Relaxed structures from a DFT study of these cases:
- Al on Ga's site with added F near the interface of amorphous Al2O3 on amorphous InGaZnO4
- Al on Ga's site near the interface of amorphous Al2O3 on amorphous InGaZnO4

They can include metastable forms and reference structures, such as a clean host or a free molecule. Learned potentials proposed many of the starting structures, and made any amorphous part.

A periodic cell (Al53FGa19In20O158Zn20, charge +1), relaxed in HSE06:
271
Lattice="11 0 0 0 11 0 0 0 25.6374" pbc="T T T"
O 7.574 9.469 0.225
O 0.254 9.912 0.233
Ga 8.302 3.754 0.296
In 2.588 3.963 0.486
Zn 6.908 0.233 0.649
O 5.697 7.199 0.634
Zn 3.53 0.556 0.661
In 9.404 9.076 1.046
Ga 5.69 5.317 1.06
O 8.992 5.325 1.069
In 10.96 6.136 1.135
In 3.581 7.527 1.054
O 1.392 7.715 1.112
O 5.841 3.229 1.173
O 3.839 5.405 1.294
O 3.069 2.221 1.634
O 9.082 2.679 1.601
Zn 10.992 2.893 1.604
O 3.346 9.822 1.583
O 0.398 0.965 1.722
Zn 1.468 9.651 1.806
O 0.929 4.475 2.179
O 5.833 0.296 2.34
O 9.667 7.537 2.517
O 8.813 10.565 2.491
Ga 5.822 2.119 2.57
O 6.396 5.575 2.847
Zn 8.462 5.802 2.915
Ga 10.379 0.297 3.076
O 4.318 7.715 3.059
Ga 2.866 2.033 3.429
Zn 8.869 2.856 3.504
O 0.423 9.731 3.476
In 4.297 9.891 3.453
O 1.08 6.719 3.703
O 7.171 2.078 3.827
O 4.619 2.682 3.893
Ga 10.768 7.985 3.936
Zn 5.012 4.69 3.963
Ga 1.363 4.878 3.955
O 2.948 0.369 4.139
In 7.392 10.923 4.127
O 9.348 4.547 4.235
Zn 2.898 7.127 4.231
In 6.049 7.339 4.255
O 1.675 3.018 4.376
O 6.045 9.394 4.417
O 10.132 1.459 4.482
O 3.235 5.197 4.573
O 7.926 6.9 4.985
Zn 1.633 10.199 4.993
O 2.977 8.833 5.104
Ga 5.738 2.431 5.502
O 6.193 4.238 5.526
O 8.741 10.088 5.522
Zn 0.148 2.968 5.665
O 10.661 8.148 5.736
O 6.602 0.907 5.949
O 0.873 4.921 5.874
In 8.312 5.006 5.928
O 5.111 6.857 6.109
In 2.8 4.063 6.357
In 9.793 0.553 6.484
In 8.68 8.224 6.533
O 4.176 2.411 6.629
Zn 0.322 6.562 6.696
O 0.86 10.773 6.688
In 3.898 8.312 6.886
O 9.763 2.619 7.037
Zn 2.741 0.959 7.096
O 1.533 2.577 7.196
O 4.224 10.418 7.211
Zn 5.743 5.411 7.298
O 9.438 6.311 7.333
O 1.76 7.682 7.597
In 6.449 10.796 7.644
O 7.477 4.445 7.758
O 7.136 8.791 7.829
Ga 0.869 9.32 7.846
O 4.016 4.595 8.035
O 8.479 0.438 8.153
In 8.108 2.562 8.516
Ga 4.433 2.658 8.575
O 6.112 1.904 8.682
O 10.219 9.113 8.659
In 0.26 3.014 8.811
Zn 8.644 5.483 8.969
O 4.248 8.331 8.967
O 3.349 1.152 9.082
Ga 3.944 10.256 9.079
O 2.079 9.774 9.227
O 5.94 6.084 9.344
O 0.024 1.099 9.526
Zn 2.267 7.713 9.598
In 6.326 8.116 9.632
O 9.46 3.782 9.652
O 5.731 10.371 9.729
Ga 4.367 5.295 9.799
O 1.638 4.033 9.991
In 9.431 10.952 10
Ga 10.042 7.981 10.128
Zn 1.673 0.412 10.232
O 8.479 6.974 10.207
O 4.421 3.501 10.337
Zn 6.175 1.153 10.55
O 0.551 7.023 10.457
O 8.097 1.496 10.579
O 3.365 6.525 10.754
Ga 2.803 3.123 11.19
O 9.387 9.33 11.278
In 1.011 5.325 11.607
F 0.862 10.135 11.625
O 2.176 1.521 11.716
In 9.119 2.811 11.787
O 5.849 8.36 11.802
Al 4.197 7.631 11.873
O 3.361 9.224 11.945
Zn 8.19 6.302 12.012
O 5.249 1.133 12.214
O 10.871 3.674 12.279
O 8.034 4.521 12.421
O 2.702 4.366 12.519
Zn 4.953 10.269 12.478
O 10.073 1.099 12.811
Ga 0.895 1.343 13.021
O 4.967 6.358 13.085
Ga 9.699 9.039 13.076
Ga 1.931 9.416 13.115
O 8.271 7.75 13.276
O 0.435 8.309 13.432
O 3.824 7.188 13.539
O 0.34 5.681 13.598
Ga 5.91 1.982 13.663
Zn 4.097 4.624 13.727
Ga 6.537 8.215 13.727
O 7.75 2.179 13.751
O 5.799 3.777 13.99
O 1.504 10.924 14.028
Al 7.677 4.048 14.093
Al 10.997 4.024 14.091
O 6.168 10.014 14.055
O 0.987 2.588 14.323
Al 0.549 7.012 14.648
O 9.453 9.958 14.613
In 9.287 1.084 14.81
O 9.379 3.781 14.862
O 2.949 9.104 14.909
O 7.431 5.57 15.065
O 5.285 1.386 15.338
O 5.726 7.584 15.347
Al 3.638 7.497 15.405
O 4.093 5.679 15.529
O 1.961 6.717 15.584
Al 6.154 10.857 15.629
O 10.163 7.232 15.671
Al 1.972 10.401 15.689
O 3.078 3.405 15.792
Al 5.809 5.698 15.889
Al 1.385 2.512 16.066
O 0.643 4.277 16.072
Al 2.412 5.043 16.128
Al 8.592 6.491 16.114
Al 9.8 8.977 16.065
O 7.772 0.308 16.195
O 2.247 1.002 16.321
Al 4.596 2.724 16.4
O 8.171 8.257 16.407
O 0.441 9.65 16.375
O 10.526 1.874 16.457
Al 9.797 3.563 16.682
O 5.763 4.058 16.766
O 5.491 9.739 16.807
Al 6.504 8.222 16.966
O 8.907 5.121 17.218
O 8.073 2.778 17.257
O 3.877 7.678 17.31
O 6.66 6.372 17.404
Al 7.274 4.285 17.649
O 2.702 10.127 17.616
Al 7.871 1.119 17.768
O 4.288 1.927 17.924
O 2.458 5.23 17.878
Al 4.17 9.308 17.883
O 1.525 2.592 18.049
Al 2.616 1.06 18.137
Al 0.948 9.57 18.082
Al 2.702 6.874 18.392
O 10.307 3.505 18.507
Al 10.876 1.78 18.632
O 1.345 7.943 18.583
O 10.171 9.089 18.583
O 6.468 0.514 18.658
O 9.316 0.788 18.728
Al 1.116 4.298 18.671
O 6.697 8.483 18.74
O 0.878 0.202 18.818
O 0.089 5.742 18.924
Al 9.432 5.04 19.232
Al 7.184 6.772 19.173
O 8.917 6.827 19.345
Al 10.665 7.435 19.299
O 7.451 4.721 19.353
Al 5.103 1.497 19.472
O 4.521 9.339 19.648
Al 9.459 10.299 19.662
Al 6.358 9.961 19.815
O 3.331 0.861 19.864
O 3.457 6.726 19.971
O 0.447 1.913 20.432
O 1.868 4.238 20.357
O 5.937 6.376 20.373
O 5.964 2.791 20.459
O 7.975 10.172 20.515
Al 0.958 0.198 20.714
Al 6.138 4.61 20.805
Al 4.838 7.755 20.762
O 5.548 0.346 20.888
O 2.043 9.757 20.852
O 9.753 4.699 20.956
O 0.085 7.475 21.022
Al 3.733 10.46 20.957
Al 2.938 5.464 21.083
O 10.425 10.382 21.084
Al 1.286 2.988 21.481
O 6.188 8.783 21.46
O 4.365 4.563 21.653
Al 6.586 1.655 21.816
Al 0.044 5.774 21.816
Al 1.643 8.172 21.78
O 3.599 8.258 22.007
Al 7.58 9.616 22.142
O 8.246 2.341 22.248
O 1.811 6.285 22.159
O 7.171 4.847 22.314
Al 8.854 4.191 22.399
O 0.98 0.481 22.525
O 2.681 2.449 22.502
O 0.434 3.976 22.634
O 3.847 10.933 22.759
Al 4.135 3.351 22.919
Al 10.592 10.246 22.869
O 6.983 0.106 23.005
O 9.05 9.076 22.987
O 5.595 2.375 23.131
O 9.779 5.932 23.097
Al 2.448 0.849 23.304
O 0.754 8.868 23.275
O 5.029 6.469 23.592
Al 4.143 7.933 23.631
Al 6.571 5.768 23.71
Al 5.338 10.851 23.725
Al 9.279 7.462 23.756
Al 8.686 1.72 23.863
O 9.979 0.529 24.177
O 9.304 3.537 24.196
O 7.579 7.17 24.183
O 5.362 9.145 24.239
Al 0.092 3.927 24.322
O 4.061 3.478 24.682
O 2.827 8.066 24.76
O 2.125 0.526 24.96
Al 5.709 2.645 25.023
Al 1.037 8.403 25.005
O 6.691 4.622 25.104
O 5.186 0.813 25.225
O 7.493 1.959 25.175
O 1.002 5.122 25.214
O 10.267 7.664 25.221
Al 6.555 8.227 25.18
O 0.563 2.564 25.325
Al 0.419 0.742 25.489

A periodic cell (Al53FGa19In20O158Zn20, net moment 1 μB), relaxed in HSE06:
271
Lattice="11 0 0 0 11 0 0 0 25.6374" pbc="T T T"
O 7.576 9.466 0.215
O 0.265 9.907 0.213
Ga 8.304 3.757 0.292
In 2.582 3.958 0.477
Zn 6.916 0.234 0.641
O 5.694 7.195 0.627
Zn 3.544 0.555 0.666
In 9.409 9.074 1.038
Ga 5.685 5.312 1.056
O 8.976 5.33 1.071
In 10.952 6.132 1.146
In 3.575 7.522 1.056
O 1.387 7.711 1.108
O 5.831 3.23 1.158
O 3.833 5.402 1.276
O 3.061 2.221 1.628
O 9.089 2.684 1.593
Zn 10.998 2.886 1.604
O 3.344 9.812 1.57
O 0.394 0.955 1.71
Zn 1.466 9.651 1.803
O 0.923 4.474 2.175
O 5.815 0.291 2.311
O 9.666 7.535 2.512
O 8.812 10.566 2.466
Ga 5.814 2.113 2.551
O 6.38 5.571 2.841
Zn 8.444 5.804 2.927
Ga 10.378 0.289 3.071
O 4.298 7.707 3.06
Ga 2.855 2.028 3.426
In 4.281 9.883 3.45
Zn 8.867 2.857 3.501
O 0.421 9.724 3.474
O 1.081 6.713 3.695
O 7.174 2.059 3.789
O 4.612 2.667 3.871
Ga 10.767 7.975 3.935
Zn 5.003 4.678 3.964
Ga 1.362 4.87 3.959
O 2.916 0.351 4.107
In 7.391 10.918 4.11
O 9.318 4.548 4.246
Zn 2.896 7.114 4.26
In 6.021 7.334 4.264
O 1.646 3.005 4.353
O 6.04 9.393 4.391
O 10.122 1.453 4.467
O 3.222 5.178 4.56
O 7.903 6.895 4.972
Zn 1.623 10.189 5.015
O 2.975 8.83 5.115
Ga 5.713 2.414 5.495
O 6.18 4.217 5.509
O 8.753 10.075 5.481
Zn 0.143 2.964 5.668
O 10.64 8.118 5.73
O 6.618 0.907 5.928
O 0.872 4.917 5.879
In 8.257 5.001 5.934
O 5.065 6.846 6.099
In 2.802 4.054 6.382
In 9.783 0.54 6.469
In 8.661 8.222 6.52
O 4.155 2.344 6.58
Zn 0.297 6.549 6.717
O 0.831 10.746 6.704
In 3.88 8.306 6.915
O 9.75 2.6 7.022
Zn 2.745 0.963 7.119
O 1.509 2.549 7.179
O 4.211 10.421 7.223
O 9.399 6.312 7.342
Zn 5.647 5.401 7.354
O 1.743 7.691 7.611
In 6.425 10.819 7.637
O 7.441 4.425 7.76
O 7.098 8.814 7.777
Ga 0.845 9.317 7.898
O 4.01 4.508 8.012
O 8.474 0.422 8.142
In 8.1 2.547 8.488
Ga 4.442 2.718 8.557
O 6.103 1.883 8.659
O 10.184 9.094 8.687
In 0.266 3.009 8.812
Zn 8.569 5.499 8.979
O 4.247 8.36 8.989
O 3.36 1.183 9.108
Ga 3.942 10.278 9.094
O 5.921 6.126 9.244
O 2.077 9.791 9.25
O 0.005 1.106 9.567
O 9.443 3.785 9.61
Zn 2.282 7.694 9.604
In 6.327 8.147 9.607
O 5.738 10.37 9.753
O 1.672 3.973 9.974
In 9.414 10.928 9.992
O 8.326 7.009 10.203
Ga 9.955 7.925 10.15
Zn 1.654 0.418 10.264
Ga 4.679 5.323 10.31
O 4.523 3.465 10.367
O 0.494 7.006 10.428
Zn 6.161 1.184 10.56
O 8.098 1.493 10.579
O 3.277 6.539 10.787
Ga 2.856 3.083 11.145
O 9.394 9.32 11.292
In 1.19 5.389 11.572
F 0.904 10.102 11.648
O 2.207 1.509 11.747
In 9.169 2.868 11.689
O 5.43 5.954 11.994
Zn 7.524 6.255 11.95
Al 4.31 7.47 11.976
O 5.863 8.45 11.973
O 3.409 9.11 12.091
O 10.92 3.766 12.164
O 5.274 1.132 12.252
O 8.095 4.504 12.412
O 2.834 4.346 12.46
Zn 4.97 10.262 12.506
O 10.119 1.226 12.828
Ga 0.943 1.398 13.073
Ga 9.696 8.915 13.066
Ga 1.928 9.407 13.148
O 8.257 7.68 13.261
Zn 4.372 4.865 13.404
O 0.454 8.277 13.462
O 3.554 7.193 13.562
Ga 5.93 2 13.7
O 0.602 5.636 13.659
Ga 6.662 8.397 13.794
O 7.769 2.188 13.858
Al 10.975 4.041 13.916
O 5.846 3.806 13.991
Al 7.731 4.051 14.079
O 6.242 10.151 14.115
O 1.474 10.936 14.05
O 1.018 2.705 14.344
O 9.446 9.928 14.557
Al 0.62 6.995 14.685
In 9.301 1.053 14.798
O 9.458 3.909 14.846
O 2.955 9.164 14.969
O 7.426 5.566 15.057
O 4.119 5.707 15.335
O 5.728 7.614 15.277
O 5.308 1.436 15.392
Al 3.622 7.547 15.39
O 10.18 7.227 15.637
O 1.973 6.759 15.732
Al 1.949 10.433 15.713
Al 6.189 10.926 15.702
O 3.067 3.416 15.864
Al 5.811 5.71 15.861
Al 9.799 8.976 16.021
Al 1.378 2.544 16.106
Al 2.455 5.056 16.126
Al 8.617 6.478 16.063
O 7.832 0.282 16.247
O 2.233 1.024 16.34
O 10.515 1.896 16.394
Al 4.584 2.754 16.428
O 0.69 4.283 16.394
O 8.172 8.243 16.365
O 0.416 9.675 16.39
Al 9.827 3.585 16.675
O 5.729 4.107 16.78
O 5.503 9.755 16.812
Al 6.505 8.228 16.952
O 8.057 2.794 17.224
O 8.898 5.136 17.209
O 3.929 7.693 17.294
O 6.632 6.399 17.386
Al 7.27 4.301 17.628
O 2.695 10.143 17.637
Al 7.904 1.147 17.786
O 4.287 1.932 17.944
O 2.579 5.242 17.887
Al 4.173 9.329 17.875
O 1.513 2.554 18.116
Al 0.935 9.579 18.099
Al 2.614 1.064 18.161
Al 2.726 6.899 18.364
O 10.266 3.488 18.524
Al 1.107 4.334 18.494
O 1.358 7.952 18.573
O 10.174 9.089 18.608
O 6.484 0.534 18.655
Al 10.888 1.804 18.73
O 6.727 8.501 18.727
O 9.331 0.815 18.765
O 0.866 0.196 18.862
O 0.079 5.756 18.851
Al 9.44 5.04 19.219
Al 7.188 6.781 19.156
O 7.44 4.73 19.335
Al 10.67 7.431 19.285
O 8.918 6.824 19.351
Al 5.109 1.5 19.479
O 4.538 9.35 19.639
Al 9.474 10.308 19.676
Al 6.374 9.97 19.805
O 3.337 0.858 19.883
O 3.46 6.768 19.963
O 1.831 4.279 20.3
O 5.941 6.388 20.361
O 0.436 1.899 20.499
O 5.973 2.796 20.457
O 7.984 10.187 20.518
Al 0.964 0.184 20.749
Al 6.139 4.619 20.785
Al 4.846 7.765 20.757
O 5.562 0.35 20.887
O 9.763 4.704 20.946
O 2.051 9.745 20.856
Al 2.931 5.471 21.028
O 0.102 7.456 21.004
Al 3.741 10.451 20.963
O 10.427 10.373 21.108
Al 1.303 3.037 21.444
O 6.2 8.788 21.454
O 4.356 4.567 21.616
Al 6.591 1.662 21.814
Al 0.063 5.768 21.807
Al 1.654 8.161 21.772
O 3.618 8.278 22.008
O 1.836 6.287 22.149
Al 7.586 9.623 22.141
O 8.252 2.346 22.243
O 7.174 4.853 22.299
Al 8.858 4.201 22.386
O 2.679 2.457 22.478
O 0.998 0.434 22.559
O 0.457 3.997 22.628
O 3.857 10.946 22.759
Al 4.132 3.366 22.898
Al 10.598 10.229 22.887
O 6.986 0.111 23.008
O 9.047 9.074 22.995
O 5.598 2.396 23.119
O 9.786 5.933 23.085
Al 2.46 0.866 23.305
O 0.747 8.832 23.271
O 5.031 6.46 23.58
Al 4.147 7.925 23.629
Al 6.573 5.764 23.701
Al 5.343 10.845 23.724
Al 9.282 7.457 23.753
Al 8.694 1.727 23.858
O 9.979 0.53 24.179
O 9.311 3.544 24.185
O 7.581 7.163 24.18
O 5.365 9.139 24.237
Al 0.097 3.934 24.313
O 4.052 3.481 24.663
O 2.83 8.055 24.757
O 2.142 0.545 24.964
Al 5.709 2.654 25.008
Al 1.039 8.386 25.002
O 6.689 4.617 25.091
O 5.192 0.82 25.212
O 7.497 1.967 25.168
O 0.996 5.13 25.214
O 10.261 7.657 25.223
Al 6.558 8.222 25.178
O 0.567 2.569 25.315
Al 0.43 0.743 25.48

A periodic cell (Al53FGa19In20O158Zn20, charge -1), relaxed in HSE06:
271
Lattice="11 0 0 0 11 0 0 0 25.6374" pbc="T T T"
O 0.274 9.899 0.246
Ga 8.314 3.75 0.29
O 7.603 9.471 0.262
In 2.607 3.95 0.499
Zn 6.857 0.228 0.552
Zn 3.624 0.518 0.651
O 5.731 7.196 0.701
Ga 5.708 5.308 1.097
O 9.004 5.325 1.062
In 10.975 6.115 1.149
In 3.596 7.516 1.084
O 1.395 7.69 1.136
In 9.424 9.063 1.115
O 5.882 3.234 1.183
O 3.853 5.399 1.319
O 3.368 9.748 1.536
O 3.088 2.2 1.602
O 9.076 2.676 1.597
Zn 10.987 2.856 1.617
O 0.427 0.936 1.727
Zn 1.5 9.632 1.818
O 5.63 0.321 2.101
O 0.921 4.439 2.197
Ga 5.846 2.067 2.549
O 9.718 7.498 2.567
O 8.894 10.469 2.647
O 6.41 5.574 2.894
Zn 8.47 5.769 2.908
Ga 10.46 0.278 3.129
O 4.367 7.729 3.114
In 4.444 9.901 3.347
Ga 2.927 1.979 3.395
Zn 8.845 2.803 3.511
O 0.498 9.692 3.514
O 1.153 6.673 3.744
O 7.173 1.904 3.814
O 4.661 2.639 3.882
O 3.029 0.288 4.044
Zn 5.042 4.663 4.021
Ga 1.387 4.81 3.967
Ga 10.848 7.939 3.977
O 9.229 4.52 4.239
Zn 2.968 7.094 4.32
In 6.109 7.373 4.304
O 6.208 9.45 4.323
O 10.108 1.49 4.431
O 1.735 2.924 4.367
In 7.664 10.911 4.42
O 3.239 5.138 4.583
Zn 1.755 10.166 4.981
O 7.965 6.948 5.078
O 3.058 8.786 5.218
Ga 5.729 2.323 5.523
Zn 0.119 2.726 5.637
O 6.192 4.13 5.55
O 0.804 4.735 5.828
O 10.767 8.049 5.791
O 8.953 10.128 5.848
In 8.226 5.007 5.941
O 6.713 0.907 6.103
O 5.154 6.782 6.114
In 2.773 3.879 6.3
O 4.14 2.194 6.567
Zn 0.322 6.366 6.684
In 8.78 8.193 6.685
O 0.991 10.638 6.712
In 3.994 8.236 6.974
O 9.752 2.459 7.149
In 9.968 0.348 7.168
Zn 2.781 0.779 7.178
O 1.492 2.414 7.182
Zn 5.618 5.299 7.389
O 9.447 6.21 7.362
O 4.304 10.312 7.411
O 1.835 7.42 7.572
Ga 0.902 9.031 7.669
O 7.452 4.404 7.789
O 7.076 8.764 7.809
In 6.415 10.79 7.81
O 3.945 4.408 7.942
O 10.204 8.897 8.441
In 8.05 2.532 8.535
Ga 4.348 2.658 8.543
O 8.378 0.36 8.551
O 6.033 1.895 8.693
In 0.245 2.982 8.774
Zn 8.585 5.484 8.999
O 3.321 1.099 9.133
O 4.298 8.198 9.055
O 2.035 9.611 9.101
O 10.899 0.948 9.316
O 5.892 5.997 9.312
Ga 3.91 10.07 9.315
O 9.467 3.8 9.645
Zn 2.207 7.548 9.553
In 6.357 8.039 9.604
Zn 1.599 0.319 10.018
O 1.586 3.951 9.992
O 5.703 10.349 9.95
Ga 9.928 7.989 10.065
O 8.293 7.028 10.19
O 4.423 3.441 10.377
Ga 4.61 5.3 10.391
O 0.404 6.978 10.423
In 9.366 0.224 10.543
Zn 6.022 1.353 10.576
O 7.94 1.762 10.718
O 3.152 6.471 10.841
Ga 2.766 3.031 11.15
O 9.328 9.31 11.271
F 0.82 10.006 11.432
O 3.45 9.31 11.498
O 2.061 1.424 11.56
In 1.107 5.345 11.589
In 9.124 3.102 11.709
Zn 7.437 6.379 11.993
Al 4.183 7.55 11.958
O 5.288 5.992 12.063
O 5.821 8.41 12.053
Zn 5.089 10.286 12.184
O 5.175 1.196 12.268
O 10.951 3.634 12.299
O 10.066 0.998 12.525
O 2.739 4.231 12.529
O 8.06 4.666 12.47
Ga 2 9.198 12.727
Ga 0.887 1.189 12.912
Ga 9.674 8.924 13.061
O 8.225 7.743 13.301
O 0.423 8.275 13.346
Zn 4.326 4.792 13.389
O 3.211 7.739 13.426
O 0.479 5.619 13.6
Ga 5.943 1.985 13.691
O 7.799 2.199 13.767
Ga 6.621 8.469 13.819
O 1.683 10.702 13.787
O 5.854 3.791 13.985
Al 0.06 3.969 14.096
Al 7.702 4.082 14.096
O 6.315 10.248 14.059
O 0.795 2.317 14.339
O 9.537 10.004 14.548
Al 0.572 7.004 14.583
In 9.335 1.132 14.759
O 9.404 3.808 14.85
O 7.406 5.589 15.072
O 4.085 5.725 15.206
Al 3.567 7.527 15.204
O 5.686 7.635 15.239
O 5.361 1.472 15.411
O 3.224 9.309 15.506
Al 1.878 10.447 15.511
O 1.944 6.781 15.608
O 10.168 7.284 15.59
Al 6.276 10.973 15.663
O 3.057 3.386 15.786
Al 5.76 5.776 15.835
O 0.692 4.245 15.94
Al 2.428 5.059 16.028
Al 8.596 6.543 16.047
Al 9.818 9.025 16.031
Al 1.384 2.483 16.079
O 7.9 0.37 16.223
O 2.208 0.937 16.321
O 8.159 8.309 16.334
Al 4.592 2.788 16.416
O 0.474 9.696 16.357
O 10.488 1.9 16.503
Al 9.759 3.591 16.678
O 5.688 4.181 16.775
O 5.604 9.805 16.775
Al 6.5 8.257 16.993
Al 3.959 9.358 17.126
O 8.03 2.886 17.239
O 8.937 5.194 17.173
O 3.998 7.611 17.243
O 6.672 6.427 17.367
Al 7.25 4.426 17.608
Al 7.91 1.224 17.775
O 2.488 5.266 17.796
O 4.266 1.982 17.934
O 1.53 2.611 18.032
O 2.773 10.211 17.965
Al 1.01 9.631 18.102
Al 2.633 1.062 18.192
Al 2.784 6.921 18.352
O 10.315 3.555 18.48
O 1.374 7.956 18.489
O 6.474 0.616 18.595
O 10.212 9.144 18.575
Al 10.871 1.828 18.657
Al 1.18 4.336 18.661
O 6.782 8.539 18.729
O 0.836 0.258 18.842
O 9.294 0.863 18.796
O 0.134 5.763 18.918
Al 9.46 5.09 19.212
Al 7.225 6.84 19.18
O 7.477 4.814 19.321
O 8.97 6.876 19.308
Al 10.724 7.472 19.26
Al 5.11 1.585 19.482
Al 6.333 10.068 19.682
Al 9.445 10.322 19.667
O 4.644 9.371 19.822
O 3.344 0.975 19.936
O 3.464 6.763 19.958
O 1.923 4.253 20.338
O 5.984 2.898 20.43
O 5.956 6.446 20.357
O 0.454 1.963 20.45
O 7.936 10.109 20.478
Al 0.941 0.231 20.732
Al 6.152 4.695 20.806
Al 4.876 7.847 20.812
O 2.03 9.78 20.848
O 5.651 0.459 20.866
O 9.763 4.745 20.94
Al 3.723 10.483 20.89
O 0.119 7.517 20.99
Al 2.952 5.52 21.074
O 10.392 10.44 21.105
Al 1.326 3.025 21.484
O 4.378 4.635 21.666
Al 6.61 1.739 21.794
Al 0.039 5.82 21.801
Al 1.669 8.188 21.791
O 6.203 8.679 21.764
O 3.562 8.196 22.058
Al 7.591 9.617 22.141
O 8.279 2.381 22.23
O 1.789 6.277 22.155
O 7.201 4.904 22.311
Al 8.884 4.228 22.4
O 1.006 0.491 22.536
O 2.705 2.482 22.526
O 0.425 3.982 22.627
O 3.879 10.932 22.697
Al 4.153 3.413 22.924
Al 10.602 10.252 22.885
O 7.033 0.139 23.011
O 9.071 9.091 22.998
O 5.643 2.488 23.1
O 9.783 5.972 23.083
Al 2.493 0.852 23.295
O 0.764 8.871 23.287
Al 6.596 5.787 23.734
O 5.04 6.458 23.7
Al 4.16 7.926 23.666
Al 5.367 10.81 23.66
Al 8.688 1.707 23.84
Al 9.283 7.486 23.782
O 9.997 0.533 24.176
O 9.322 3.548 24.195
O 7.602 7.173 24.245
Al 0.114 3.901 24.323
O 5.331 9.162 24.345
O 4.081 3.51 24.688
O 2.823 8.027 24.782
O 2.171 0.511 24.954
Al 5.734 2.679 24.997
Al 1.047 8.39 25.022
O 5.188 0.852 25.1
O 6.712 4.617 25.107
O 7.507 1.965 25.157
O 1.014 5.097 25.226
O 10.276 7.663 25.246
Al 6.562 8.229 25.225
O 0.579 2.543 25.33
Al 0.465 0.723 25.492
